Relaxed point defects in B3N3H2C4 (R3m)

Each is one defect in a periodic cell, named by the atoms that it adds and removes. Nearby atoms may have rearranged, and its site needn't be the most stable one. Unless it was free, the lattice is the bulk crystal's, which may come from another functional.

One interstitial B atom (B37C48H24N36, charge -3), loosely relaxed in r2SCAN+rVV10:
145
Lattice="7.5196 4.3415 0 7.5196 -4.3415 0 3.7598 -0.7236 -16.5244" pbc="T T T"
B 13.773 -1.271 -15.504
B 13.806 -1.655 -13.802
N 6.293 1.178 -13.397
B 5.063 0.477 -13.254
B 7.523 0.476 -13.259
N 11.315 -3.143 -13.19
B 11.326 -1.683 -13.157
N 12.547 -0.966 -13.158
N 15.082 -0.966 -13.193
N 8.794 1.196 -13.201
B 8.781 2.657 -13.177
B 10.07 -3.868 -13.14
N 8.813 -3.146 -13.076
B 6.294 -1.715 -13.149
B 8.799 -1.702 -13.112
N 5.044 -0.98 -13.133
N 7.547 -0.981 -13.136
N 10.047 -0.974 -13.097
B 15.076 0.45 -13.135
B 10.039 0.474 -13.136
B 12.551 0.451 -13.12
N 11.296 1.198 -13.069
N 13.814 1.188 -13.119
B 11.309 2.642 -13.112
N 10.059 3.367 -13.107
H 7.52 -2.877 -10.571
H 10.028 -2.874 -10.571
H 12.538 -2.87 -10.574
H 3.762 -0.703 -10.572
H 6.268 -0.703 -10.572
H 8.773 -0.703 -10.57
H 11.285 -0.705 -10.572
H 13.786 -0.713 -10.577
H 16.29 -0.706 -10.573
H 7.518 1.47 -10.574
H 10.028 1.466 -10.571
H 12.534 1.464 -10.571
C 7.52 -2.877 -9.468
C 10.028 -2.876 -9.467
C 12.535 -2.875 -9.469
C 3.762 -0.705 -9.468
C 6.268 -0.706 -9.468
C 8.774 -0.705 -9.466
C 11.28 -0.705 -9.468
C 13.787 -0.707 -9.472
C 16.294 -0.706 -9.468
C 7.52 1.465 -9.469
C 10.028 1.465 -9.467
C 12.535 1.465 -9.468
C 8.774 -3.599 -8.977
C 11.282 -3.598 -8.977
C 5.015 -1.429 -8.976
C 7.521 -1.429 -8.976
C 10.028 -1.428 -8.976
C 12.534 -1.427 -8.976
C 15.041 -1.428 -8.977
C 6.268 0.742 -8.977
C 8.774 0.743 -8.976
C 11.282 0.743 -8.976
C 13.787 0.74 -8.977
C 10.029 2.913 -8.977
C 8.775 -3.6 -7.424
C 5.014 -1.43 -7.423
C 7.522 -1.428 -7.422
C 10.027 -1.427 -7.422
C 12.534 -1.43 -7.422
C 3.762 0.743 -7.423
C 6.269 0.742 -7.423
C 8.775 0.742 -7.423
C 11.28 0.741 -7.422
C 13.787 0.741 -7.423
C 7.522 2.911 -7.424
C 10.027 2.912 -7.423
C 6.269 -2.152 -6.932
C 8.775 -2.151 -6.931
C 11.28 -2.151 -6.931
C 2.509 0.019 -6.933
C 5.016 0.019 -6.933
C 7.522 0.02 -6.929
C 10.027 0.021 -6.925
C 12.534 0.019 -6.93
C 15.041 0.018 -6.933
C 6.269 2.19 -6.931
C 8.775 2.189 -6.929
C 11.28 2.189 -6.93
H 6.268 -2.152 -5.829
H 8.776 -2.15 -5.828
H 11.28 -2.15 -5.828
H 2.509 0.018 -5.831
H 5.016 0.019 -5.831
H 7.528 0.021 -5.825
H 10.027 0.024 -5.821
H 12.529 0.021 -5.827
H 15.04 0.018 -5.831
H 6.269 2.19 -5.828
H 8.777 2.185 -5.826
H 11.279 2.186 -5.827
B 8.756 -3.845 -3.376
N 7.508 -3.11 -3.409
N 10.01 -3.119 -3.402
B 3.743 0.497 -3.376
N 4.994 1.229 -3.409
B 5.005 -1.674 -3.282
B 7.531 -1.656 -3.293
B 12.489 -1.659 -3.294
N 3.746 -0.946 -3.331
N 6.258 -0.942 -3.336
N 13.759 -0.94 -3.336
B 6.256 0.511 -3.309
B 13.765 0.513 -3.311
B 7.493 2.671 -3.279
N 8.755 3.396 -3.33
B 10.011 -1.658 -3.245
N 8.763 -0.952 -3.172
N 11.259 -0.951 -3.176
N 7.477 1.243 -3.18
N 12.54 1.239 -3.185
B 10.01 2.632 -3.233
N 10.009 1.24 -3.052
B 8.739 0.508 -2.705
B 11.278 0.508 -2.709
N 8.694 0.45 -0.981
N 11.336 0.455 -0.979
B 7.493 1.163 -0.473
B 12.535 1.167 -0.472
N 10.016 -1.704 -0.323
B 7.509 -3.164 -0.151
N 4.989 -1.744 -0.246
N 7.491 -1.724 -0.174
B 6.248 -1.019 -0.214
B 8.751 -0.903 -0.206
B 11.276 -0.904 -0.219
N 6.253 0.441 -0.239
N 13.774 0.441 -0.243
B 10.015 0.945 -0.23
B 4.997 1.176 -0.151
N 5.014 2.617 -0.174
N 7.514 2.594 -0.244
B 6.258 3.324 -0.214
B 3.715 -1.049 -0.122
N 1.248 0.429 -0.085
N 3.737 0.429 -0.089
B 2.492 1.176 -0.121
B 8.787 3.292 -0.12
N 10.011 2.523 -0.049

One interstitial B atom (B37C48H24N36, charge +2, atomic moments summing to 0.6 μB), loosely relaxed in r2SCAN+rVV10:
145
Lattice="7.5196 4.3415 0 7.5196 -4.3415 0 3.7598 -0.7236 -16.5244" pbc="T T T"
N 12.544 -4.304 -16.51
B 11.294 -3.577 -16.493
N 6.274 -2.135 -16.479
N 8.78 -2.138 -16.503
N 11.287 -2.135 -16.479
B 5.027 -1.406 -16.49
B 7.527 -1.417 -16.486
B 10.034 -1.417 -16.486
B 12.534 -1.406 -16.489
N 12.537 0.037 -16.509
B 13.788 0.764 -16.492
B 10.022 -4.367 -13.322
N 8.769 -3.642 -13.34
N 11.276 -3.642 -13.333
B 6.262 -2.196 -13.313
B 8.769 -2.196 -13.316
B 11.275 -2.196 -13.313
B 13.781 -2.196 -13.32
N 5.009 -1.471 -13.332
N 7.517 -1.471 -13.333
N 10.023 -1.47 -13.333
N 12.529 -1.47 -13.332
N 15.036 -1.472 -13.349
B 5.009 -0.025 -13.314
B 7.515 -0.026 -13.319
B 10.022 -0.025 -13.32
B 12.529 -0.025 -13.315
B 15.035 -0.026 -13.322
N 6.263 0.7 -13.337
N 8.769 0.7 -13.347
N 11.276 0.7 -13.337
N 13.783 0.7 -13.333
B 8.769 2.145 -13.327
B 11.276 2.145 -13.321
N 10.022 2.87 -13.35
H 7.519 -2.899 -10.661
H 10.022 -2.902 -10.663
H 12.532 -2.912 -10.67
H 3.758 -0.733 -10.662
H 6.266 -0.734 -10.661
H 8.768 -0.73 -10.662
H 11.269 -0.725 -10.671
H 13.795 -0.724 -10.67
H 16.293 -0.729 -10.662
H 7.52 1.44 -10.662
H 10.022 1.442 -10.662
H 12.533 1.443 -10.662
C 7.52 -2.901 -9.554
C 10.026 -2.901 -9.556
C 12.532 -2.902 -9.564
C 3.758 -0.731 -9.555
C 6.265 -0.731 -9.554
C 8.77 -0.731 -9.555
C 11.278 -0.73 -9.564
C 13.787 -0.729 -9.563
C 16.292 -0.729 -9.555
C 7.518 1.441 -9.555
C 10.024 1.441 -9.555
C 12.531 1.44 -9.555
C 8.773 -3.623 -9.068
C 11.28 -3.624 -9.072
C 5.012 -1.454 -9.068
C 7.518 -1.453 -9.067
C 10.026 -1.451 -9.072
C 12.533 -1.453 -9.085
C 15.038 -1.452 -9.071
C 6.264 0.718 -9.071
C 8.771 0.718 -9.068
C 11.277 0.716 -9.072
C 13.786 0.717 -9.071
C 10.025 2.889 -9.067
C 8.771 -3.623 -7.51
C 5.014 -1.451 -7.51
C 7.519 -1.451 -7.509
C 10.027 -1.453 -7.512
C 12.531 -1.453 -7.525
C 3.759 0.72 -7.511
C 6.266 0.721 -7.51
C 8.775 0.72 -7.511
C 11.281 0.718 -7.511
C 13.784 0.717 -7.51
C 7.518 2.889 -7.511
C 10.027 2.89 -7.51
C 6.266 -2.176 -7.025
C 8.773 -2.175 -7.025
C 11.282 -2.173 -7.034
C 2.506 -0.002 -7.025
C 5.013 -0.001 -7.027
C 7.521 -0.002 -7.025
C 10.028 -0.005 -7.027
C 12.532 -0.01 -7.034
C 15.036 -0.005 -7.025
C 6.261 2.17 -7.034
C 8.773 2.168 -7.025
C 11.281 2.167 -7.026
H 6.266 -2.173 -5.913
H 8.773 -2.176 -5.913
H 11.31 -2.156 -5.912
H 2.506 -0.004 -5.914
H 5.013 -0.002 -5.914
H 7.521 -0.003 -5.914
H 10.027 -0.005 -5.914
H 12.532 -0.039 -5.912
H 15.039 -0.005 -5.912
H 6.236 2.185 -5.912
H 8.774 2.167 -5.913
H 11.28 2.168 -5.914
B 12.532 -1.446 -3.987
B 8.756 -3.628 -3.187
N 7.506 -2.901 -3.182
B 5.012 -1.429 -3.187
B 7.52 -1.448 -3.199
N 3.759 -0.707 -3.177
N 6.267 -0.707 -3.178
N 8.787 -0.731 -3.178
B 8.788 0.713 -3.187
N 10.038 1.442 -3.182
N 12.532 1.463 -3.153
B 10.024 2.896 -3.2
N 8.757 3.61 -3.179
N 10.012 -2.901 -3.148
B 10.013 -1.469 -3.139
N 11.343 -0.759 -3.055
N 13.721 -0.759 -3.059
B 3.733 0.723 -3.134
B 6.292 0.723 -3.136
B 11.289 0.747 -3.143
B 13.773 0.747 -3.145
N 7.532 1.44 -3.15
B 7.53 2.872 -3.143
N 5.012 1.523 -3.045
B 12.533 -1.441 -2.219
N 12.54 -1.412 -0.602
B 11.246 -0.663 -0.176
B 13.835 -0.663 -0.178
B 5.021 1.437 -0.169
N 6.274 -3.585 -0.071
N 10.039 -1.409 -0.059
N 3.771 0.763 -0.059
N 6.271 0.763 -0.061
N 11.287 0.756 -0.071
N 7.522 2.932 -0.062
B 5.021 -2.852 -0.021
B 10.03 -2.86 -0.015
B 7.531 1.482 -0.016

One interstitial B atom (B37C48H24N36, charge -2, atomic moments summing to 0.5 μB), loosely relaxed in r2SCAN+rVV10:
145
Lattice="7.5196 4.3415 0 7.5196 -4.3415 0 3.7598 -0.7236 -16.5244" pbc="T T T"
B 6.8 0.266 -16.468
B 11.805 -4.09 -16.444
N 9.31 -2.633 -16.402
N 11.798 -2.645 -16.42
B 8.062 -1.903 -16.419
B 10.564 -1.918 -16.418
B 13.062 -1.919 -16.417
N 5.535 -0.474 -16.447
N 8.071 -0.468 -16.394
N 10.573 -0.472 -16.384
N 13.069 -0.454 -16.38
N 18.081 -0.468 -16.421
N 15.583 -0.444 -16.416
B 9.326 0.263 -16.395
B 11.827 0.258 -16.404
B 14.337 0.262 -16.416
B 16.817 0.256 -16.42
N 9.339 1.692 -16.373
N 11.82 1.704 -16.397
N 14.324 1.714 -16.411
B 10.554 2.418 -16.404
B 13.065 2.431 -16.434
N 14.289 -2.64 -16.103
B 10.51 -4.787 -13.271
N 9.257 -4.061 -13.257
B 6.749 -2.617 -13.27
B 9.256 -2.617 -13.269
B 11.764 -2.614 -13.269
B 14.27 -2.615 -13.29
N 13.015 -1.889 -13.252
N 15.523 -1.891 -13.261
B 5.497 -0.444 -13.268
B 8.001 -0.444 -13.27
B 10.508 -0.444 -13.268
B 13.016 -0.445 -13.276
B 15.523 -0.448 -13.291
N 9.255 0.28 -13.251
N 14.27 0.28 -13.262
B 9.254 1.726 -13.285
B 11.761 1.726 -13.267
N 10.51 2.451 -13.251
N 11.763 -4.06 -13.25
N 5.496 -1.891 -13.248
N 8.003 -1.891 -13.249
N 10.509 -1.89 -13.249
N 6.749 0.279 -13.249
N 11.762 0.281 -13.25
H 7.597 -3.18 -10.648
H 10.103 -3.181 -10.65
H 12.611 -3.181 -10.65
H 3.837 -1.009 -10.648
H 6.345 -1.009 -10.647
H 8.848 -1.009 -10.649
H 11.357 -1.009 -10.65
H 13.864 -1.01 -10.648
H 16.369 -1.009 -10.648
H 7.596 1.161 -10.647
H 10.102 1.162 -10.648
H 12.61 1.162 -10.648
C 7.595 -3.181 -9.542
C 10.103 -3.181 -9.544
C 3.836 -1.009 -9.542
C 6.344 -1.009 -9.542
C 8.849 -1.009 -9.543
C 11.355 -1.01 -9.544
C 13.863 -1.01 -9.543
C 5.09 1.161 -9.544
C 7.596 1.161 -9.542
C 10.103 1.162 -9.543
C 12.609 1.163 -9.542
C 8.849 3.333 -9.542
C 8.849 -3.901 -9.052
C 5.09 -1.73 -9.053
C 7.597 -1.733 -9.052
C 10.102 -1.733 -9.054
C 12.609 -1.732 -9.054
C 3.837 0.44 -9.053
C 6.342 0.439 -9.052
C 8.85 0.439 -9.053
C 11.357 0.439 -9.054
C 13.862 0.438 -9.053
C 7.596 2.609 -9.053
C 10.102 2.61 -9.053
C 8.848 -3.902 -7.498
C 5.089 -1.731 -7.498
C 7.597 -1.731 -7.497
C 10.102 -1.731 -7.501
C 12.607 -1.731 -7.5
C 3.834 0.44 -7.499
C 6.343 0.439 -7.498
C 8.849 0.439 -7.499
C 11.355 0.439 -7.5
C 13.862 0.44 -7.499
C 7.595 2.61 -7.498
C 10.101 2.61 -7.499
C 6.343 -2.453 -7.008
C 8.85 -2.453 -7.007
C 11.354 -2.454 -7.009
C 2.582 -0.283 -7.008
C 5.089 -0.282 -7.009
C 7.596 -0.283 -7.007
C 10.102 -0.284 -7.008
C 12.608 -0.283 -7.01
C 15.115 -0.283 -7.008
C 6.341 1.888 -7.009
C 8.849 1.887 -7.008
C 11.355 1.887 -7.009
H 6.343 -2.454 -5.905
H 8.858 -2.451 -5.903
H 11.346 -2.446 -5.906
H 2.581 -0.279 -5.905
H 5.087 -0.281 -5.906
H 7.598 -0.284 -5.903
H 10.106 -0.294 -5.905
H 12.603 -0.286 -5.908
H 15.115 -0.283 -5.905
H 6.339 1.888 -5.906
H 8.849 1.886 -5.905
H 11.354 1.886 -5.906
N 11.313 -1.136 -3.546
B 5.044 -1.87 -3.394
B 12.542 -1.853 -3.444
N 3.792 -1.147 -3.41
N 6.291 -1.138 -3.362
N 13.819 -1.143 -3.439
B 3.769 0.309 -3.371
B 6.287 0.31 -3.354
B 11.316 0.28 -3.445
B 13.824 0.304 -3.392
N 5.04 1.029 -3.392
N 7.547 1.029 -3.371
N 10.059 1.021 -3.352
N 12.57 1.029 -3.449
B 7.548 2.473 -3.385
B 10.059 2.462 -3.367
N 8.805 3.188 -3.387
B 8.815 -4.037 -3.343
N 7.548 -3.312 -3.327
N 10.048 -3.335 -3.344
B 7.564 -1.855 -3.288
B 8.799 0.282 -3.3
N 8.789 -1.138 -3.216
B 10.101 -1.865 -2.875
B 10.703 -1.824 -1.213
B 11.818 -1.208 -0.173

One interstitial N atom (B36C48H24N37, charge -3), loosely relaxed in r2SCAN+rVV10:
145
Lattice="7.5196 4.3415 0 7.5196 -4.3415 0 3.7598 -0.7236 -16.5244" pbc="T T T"
N 8.768 2.176 -15.495
B 8.767 2.16 -13.94
N 15.017 -1.45 -13.415
N 8.762 0.697 -13.413
N 10.035 2.896 -13.416
B 10.023 -4.369 -13.33
N 8.762 -3.632 -13.3
B 8.762 -2.192 -13.26
B 13.792 -2.164 -13.324
B 5.014 -0.003 -13.253
B 7.529 -0.005 -13.325
B 9.997 -0.003 -13.326
B 12.514 -0.006 -13.254
B 15.023 -0.031 -13.329
N 6.262 0.72 -13.285
N 11.267 0.717 -13.289
B 11.256 2.175 -13.325
N 11.276 -3.624 -13.21
B 6.255 -2.181 -13.223
B 11.268 -2.18 -13.223
N 5.008 -1.45 -13.209
N 7.51 -1.461 -13.212
N 10.014 -1.46 -13.212
N 12.518 -1.453 -13.209
N 13.772 0.716 -13.21
H 16.289 -0.735 -10.651
H 7.52 1.444 -10.65
H 10.018 1.444 -10.65
H 7.516 -2.901 -10.648
H 10.023 -2.901 -10.647
H 12.53 -2.9 -10.647
H 3.755 -0.73 -10.648
H 6.264 -0.729 -10.648
H 8.77 -0.728 -10.648
H 11.275 -0.729 -10.647
H 13.784 -0.73 -10.648
H 12.528 1.442 -10.647
C 7.516 -2.901 -9.544
C 10.023 -2.901 -9.543
C 12.529 -2.9 -9.543
C 3.756 -0.73 -9.544
C 6.263 -0.73 -9.544
C 8.77 -0.73 -9.544
C 11.276 -0.73 -9.543
C 13.783 -0.73 -9.544
C 16.289 -0.731 -9.546
C 7.516 1.441 -9.546
C 10.022 1.441 -9.546
C 12.529 1.441 -9.543
C 8.77 -3.624 -9.052
C 11.276 -3.623 -9.051
C 5.01 -1.452 -9.052
C 7.516 -1.452 -9.052
C 10.023 -1.453 -9.051
C 12.53 -1.452 -9.051
C 15.036 -1.452 -9.052
C 6.263 0.719 -9.052
C 8.769 0.719 -9.052
C 11.276 0.719 -9.052
C 13.783 0.718 -9.051
C 10.023 2.889 -9.052
C 8.77 -3.622 -7.497
C 5.01 -1.452 -7.497
C 7.517 -1.451 -7.497
C 10.024 -1.451 -7.497
C 12.53 -1.452 -7.497
C 3.757 0.72 -7.497
C 6.263 0.72 -7.497
C 8.77 0.72 -7.498
C 11.277 0.719 -7.497
C 13.783 0.718 -7.497
C 7.516 2.89 -7.497
C 10.023 2.89 -7.498
C 6.264 -2.174 -7.006
C 8.771 -2.174 -7.005
C 11.277 -2.173 -7.003
C 2.504 -0.003 -7.005
C 5.01 -0.003 -7.005
C 7.517 -0.002 -7.005
C 10.023 -0.002 -7.004
C 12.53 -0.004 -7.003
C 15.037 -0.003 -7.005
C 6.263 2.168 -7.003
C 8.769 2.168 -7.005
C 11.276 2.167 -7.005
H 6.264 -2.175 -5.902
H 8.771 -2.174 -5.901
H 11.282 -2.171 -5.898
H 2.504 -0.003 -5.901
H 5.011 -0.002 -5.901
H 7.516 -0.003 -5.901
H 10.025 -0.004 -5.9
H 12.53 -0.009 -5.899
H 15.035 -0.004 -5.901
H 6.259 2.17 -5.898
H 8.769 2.168 -5.901
H 11.276 2.166 -5.901
B 8.762 -3.622 -3.296
N 7.503 -2.903 -3.34
N 10.01 -2.9 -3.261
B 4.987 -1.469 -3.286
B 7.499 -1.458 -3.324
N 3.735 -0.738 -3.334
N 6.242 -0.742 -3.335
N 8.749 -0.73 -3.337
B 8.736 0.717 -3.292
N 7.489 1.44 -3.26
N 9.994 1.439 -3.336
B 10 2.884 -3.324
N 8.752 3.614 -3.342
B 10.022 -1.443 -3.222
B 3.758 0.718 -3.221
B 6.222 0.714 -3.22
B 11.247 0.695 -3.216
B 13.769 0.696 -3.225
N 12.508 1.432 -3.248
B 7.48 2.898 -3.229
N 11.244 -0.723 -3.132
N 13.779 -0.723 -3.145
N 4.992 1.421 -3.132
B 12.514 -1.456 -2.61
N 12.519 -1.452 -1.054
N 8.746 -3.626 -0.014
B 5.005 -2.884 -0.013
B 7.483 -2.908 -0.013
B 10.007 -2.896 -0.014
N 10.036 -1.46 -0.015
N 5.006 -1.426 -0.015
N 7.509 -1.441 -0.014
B 11.434 -0.817 -0.013
B 13.613 -0.812 -0.021
B 3.753 -0.686 -0.017
B 6.256 -0.68 -0.015
B 8.797 -0.737 -0.016
N 3.744 0.75 -0.015
N 8.781 0.717 -0.015
N 11.294 0.715 -0.012
N 13.758 0.719 -0.013
N 6.263 0.756 -0.015
B 7.521 1.448 -0.015
B 10.049 1.429 -0.013
B 5.001 1.638 -0.005
N 7.49 2.885 -0.016
N 10.018 2.894 -0.015
B 8.733 3.604 -0.014

One interstitial N atom (B36C48H24N37, charge -2, atomic moments summing to 0.8 μB), loosely relaxed in r2SCAN+rVV10:
145
Lattice="7.5196 4.3415 0 7.5196 -4.3415 0 3.7598 -0.7236 -16.5244" pbc="T T T"
N 8.761 2.148 -15.547
B 8.763 2.176 -13.893
N 15.016 -1.435 -13.457
N 8.766 0.712 -13.459
N 10.033 2.905 -13.46
B 10.024 -4.354 -13.366
B 13.787 -2.158 -13.363
B 7.525 0.005 -13.367
B 10.004 0.003 -13.368
B 15.025 -0.011 -13.366
B 11.263 2.185 -13.364
N 8.766 -3.62 -13.339
N 11.276 -3.613 -13.259
B 6.258 -2.17 -13.264
B 8.762 -2.178 -13.299
B 11.271 -2.168 -13.264
N 5.01 -1.44 -13.259
N 7.511 -1.447 -13.263
N 10.015 -1.449 -13.263
N 12.521 -1.441 -13.26
B 5.012 0.007 -13.292
B 12.515 0.006 -13.293
N 6.263 0.729 -13.33
N 11.265 0.731 -13.332
N 13.772 0.726 -13.259
H 3.756 -0.73 -10.65
H 8.77 -0.729 -10.65
H 11.275 -0.729 -10.65
H 13.783 -0.73 -10.651
H 16.289 -0.734 -10.652
H 7.519 1.443 -10.652
H 10.02 1.443 -10.652
H 7.516 -2.901 -10.65
H 10.023 -2.901 -10.65
H 12.53 -2.9 -10.65
H 6.263 -0.729 -10.65
H 12.528 1.441 -10.65
C 7.516 -2.901 -9.545
C 10.023 -2.901 -9.545
C 12.53 -2.901 -9.545
C 3.756 -0.73 -9.545
C 6.263 -0.73 -9.545
C 8.77 -0.73 -9.545
C 11.276 -0.73 -9.545
C 13.783 -0.73 -9.545
C 16.289 -0.731 -9.547
C 7.517 1.441 -9.546
C 10.022 1.44 -9.547
C 12.529 1.44 -9.545
C 8.769 -3.624 -9.054
C 11.276 -3.623 -9.054
C 5.01 -1.452 -9.054
C 7.516 -1.453 -9.054
C 10.023 -1.453 -9.054
C 12.529 -1.452 -9.054
C 15.036 -1.453 -9.054
C 6.263 0.719 -9.054
C 8.77 0.718 -9.054
C 11.276 0.718 -9.054
C 13.782 0.718 -9.054
C 10.023 2.889 -9.055
C 8.769 -3.623 -7.499
C 5.01 -1.452 -7.499
C 7.517 -1.452 -7.499
C 10.023 -1.452 -7.499
C 12.53 -1.452 -7.499
C 3.757 0.719 -7.499
C 6.263 0.719 -7.499
C 8.77 0.719 -7.499
C 11.276 0.719 -7.499
C 13.782 0.719 -7.499
C 7.516 2.89 -7.499
C 10.023 2.89 -7.499
C 6.263 -2.174 -7.008
C 8.77 -2.174 -7.008
C 11.277 -2.174 -7.006
C 2.504 -0.003 -7.008
C 5.01 -0.003 -7.008
C 7.517 -0.003 -7.008
C 10.023 -0.003 -7.008
C 12.53 -0.004 -7.007
C 15.036 -0.004 -7.008
C 6.263 2.168 -7.007
C 8.77 2.167 -7.008
C 11.276 2.167 -7.008
H 6.263 -2.175 -5.903
H 8.771 -2.175 -5.903
H 11.28 -2.172 -5.901
H 2.504 -0.003 -5.903
H 5.01 -0.003 -5.903
H 7.516 -0.003 -5.903
H 10.024 -0.004 -5.903
H 12.53 -0.008 -5.901
H 15.035 -0.004 -5.903
H 6.26 2.169 -5.901
H 8.769 2.167 -5.903
H 11.276 2.166 -5.903
B 8.763 -3.614 -3.252
N 7.507 -2.892 -3.286
B 7.5 -1.447 -3.279
N 3.741 -0.726 -3.281
N 6.245 -0.728 -3.281
N 8.751 -0.721 -3.284
N 9.999 1.45 -3.284
B 10.006 2.895 -3.279
N 8.757 3.622 -3.286
N 10.013 -2.889 -3.214
B 4.992 -1.457 -3.245
B 10.019 -1.435 -3.18
B 3.755 0.727 -3.177
B 6.233 0.725 -3.176
B 8.744 0.726 -3.25
B 11.252 0.712 -3.177
B 13.774 0.711 -3.18
N 12.514 1.443 -3.205
N 7.495 1.451 -3.212
B 7.49 2.906 -3.182
N 11.248 -0.711 -3.085
N 13.781 -0.712 -3.091
N 4.995 1.433 -3.084
B 12.515 -1.444 -2.651
N 12.517 -1.474 -0.997
B 7.481 -2.925 -0.012
N 7.507 -1.464 -0.013
N 10.024 -1.482 -0.012
N 5 -1.447 -0.013
B 8.785 -0.754 -0.013
B 11.382 -0.815 -0.011
B 3.744 -0.711 -0.013
B 6.256 -0.71 -0.013
N 1.223 0.698 -0.013
N 3.739 0.726 -0.012
N 6.262 0.727 -0.012
N 8.777 0.698 -0.013
N 11.286 0.698 -0.01
N 13.755 0.698 -0.012
B 2.481 1.421 -0.012
B 7.519 1.423 -0.013
B 10.04 1.415 -0.011
B 12.521 1.443 -0.012
B 5 1.58 -0.006
N 7.497 2.862 -0.014
N 10.013 2.875 -0.013
B 6.139 3.527 -0.017
B 8.736 3.587 -0.013

C in place of one H atom (B36C49H23N36, charge +1), loosely relaxed in r2SCAN+rVV10:
144
Lattice="7.5196 4.3415 0 7.5196 -4.3415 0 3.7598 -0.7236 -16.5244" pbc="T T T"
N 10.033 -4.313 -16.51
N 12.539 -4.313 -16.507
B 8.78 -3.588 -16.51
B 11.287 -3.588 -16.509
B 13.793 -3.588 -16.503
N 6.273 -2.143 -16.511
N 8.78 -2.142 -16.511
N 11.286 -2.142 -16.51
N 13.793 -2.143 -16.502
N 16.3 -2.142 -16.501
B 5.021 -1.417 -16.509
B 7.527 -1.417 -16.508
B 10.034 -1.417 -16.509
B 12.54 -1.417 -16.507
B 15.046 -1.418 -16.503
B 17.553 -1.417 -16.507
N 7.527 0.028 -16.503
N 10.033 0.029 -16.507
N 12.54 0.028 -16.51
N 15.047 0.028 -16.508
B 8.78 0.754 -16.503
B 11.287 0.753 -16.509
B 13.794 0.753 -16.51
N 11.287 2.199 -16.51
B 10.024 -4.355 -13.259
B 6.264 -2.184 -13.259
B 8.77 -2.184 -13.258
B 11.277 -2.183 -13.258
B 13.783 -2.183 -13.258
B 5.01 -0.013 -13.258
B 7.516 -0.013 -13.258
B 10.023 -0.012 -13.258
B 12.53 -0.012 -13.258
B 15.037 -0.013 -13.258
B 8.77 2.158 -13.258
B 11.277 2.158 -13.258
N 8.771 -3.629 -13.248
N 11.277 -3.629 -13.247
N 5.011 -1.459 -13.249
N 7.518 -1.458 -13.249
N 10.024 -1.458 -13.247
N 12.53 -1.458 -13.246
N 15.036 -1.458 -13.248
N 6.263 0.713 -13.248
N 8.77 0.712 -13.248
N 11.277 0.713 -13.248
N 13.784 0.712 -13.249
N 10.024 2.883 -13.249
H 7.52 -2.897 -10.669
H 10.031 -2.894 -10.658
H 12.526 -2.893 -10.658
H 3.759 -0.717 -10.663
H 6.259 -0.726 -10.667
H 8.783 -0.728 -10.663
H 11.279 -0.732 -10.66
H 13.772 -0.73 -10.662
H 16.296 -0.727 -10.668
H 7.515 1.444 -10.668
H 10.028 1.439 -10.664
H 12.528 1.439 -10.664
C 7.52 -2.894 -9.566
C 10.023 -2.899 -9.555
C 12.533 -2.899 -9.555
C 3.759 -0.735 -9.559
C 6.262 -0.727 -9.563
C 8.765 -0.722 -9.559
C 11.278 -0.725 -9.557
C 13.791 -0.722 -9.558
C 16.295 -0.727 -9.564
C 7.516 1.447 -9.565
C 10.023 1.441 -9.56
C 12.533 1.441 -9.56
C 8.769 -3.623 -9.071
C 11.278 -3.619 -9.068
C 5.012 -1.455 -9.068
C 10.028 -1.452 -9.069
C 12.528 -1.452 -9.068
C 7.514 -1.449 -9.072
C 15.042 -1.449 -9.071
C 6.267 0.719 -9.07
C 8.767 0.723 -9.069
C 11.278 0.721 -9.068
C 13.79 0.723 -9.069
C 10.025 2.886 -9.069
C 8.773 -3.622 -7.516
C 5.017 -1.458 -7.516
C 7.514 -1.444 -7.52
C 9.976 -1.422 -7.532
C 12.582 -1.421 -7.53
C 3.758 0.669 -7.529
C 6.265 0.719 -7.516
C 8.767 0.728 -7.518
C 11.278 0.725 -7.513
C 13.791 0.727 -7.518
C 7.524 2.897 -7.52
C 10.021 2.884 -7.517
C 6.269 -2.175 -7.017
C 8.759 -2.175 -7.024
C 11.275 -2.179 -6.991
C 2.499 -0.015 -7.021
C 5.018 -0.015 -7.021
C 7.518 0 -7.019
C 10.02 0.006 -7.02
C 12.536 0.007 -7.02
C 15.039 0 -7.02
C 6.278 2.166 -7.024
C 8.769 2.167 -7.017
C 11.279 2.168 -7.018
H 6.27 -2.174 -5.912
H 8.774 -2.169 -5.917
H 2.509 -0.006 -5.914
H 5.009 -0.007 -5.914
H 7.52 -0.004 -5.914
H 10.019 -0.005 -5.913
H 12.538 -0.003 -5.913
H 15.037 -0.004 -5.914
H 6.266 2.171 -5.916
H 8.768 2.168 -5.912
H 11.278 2.17 -5.912
C 11.286 -2.175 -5.64
B 8.769 -3.63 -3.207
N 7.518 -2.902 -3.246
N 10.021 -2.905 -3.16
B 5.009 -1.458 -3.236
B 7.519 -1.456 -3.235
B 10.027 -1.458 -3.175
B 12.531 -1.46 -3.171
N 3.758 -0.73 -3.242
N 6.264 -0.734 -3.244
N 8.774 -0.734 -3.238
N 11.279 -0.728 -3.159
N 13.783 -0.734 -3.235
B 3.758 0.715 -3.175
B 6.267 0.71 -3.203
B 8.77 0.712 -3.234
B 11.278 0.717 -3.208
B 13.786 0.712 -3.234
N 5.016 1.435 -3.153
N 7.518 1.439 -3.244
N 10.024 1.438 -3.247
N 12.533 1.437 -3.247
B 7.518 2.884 -3.233
B 10.025 2.884 -3.238
N 8.772 3.608 -3.246
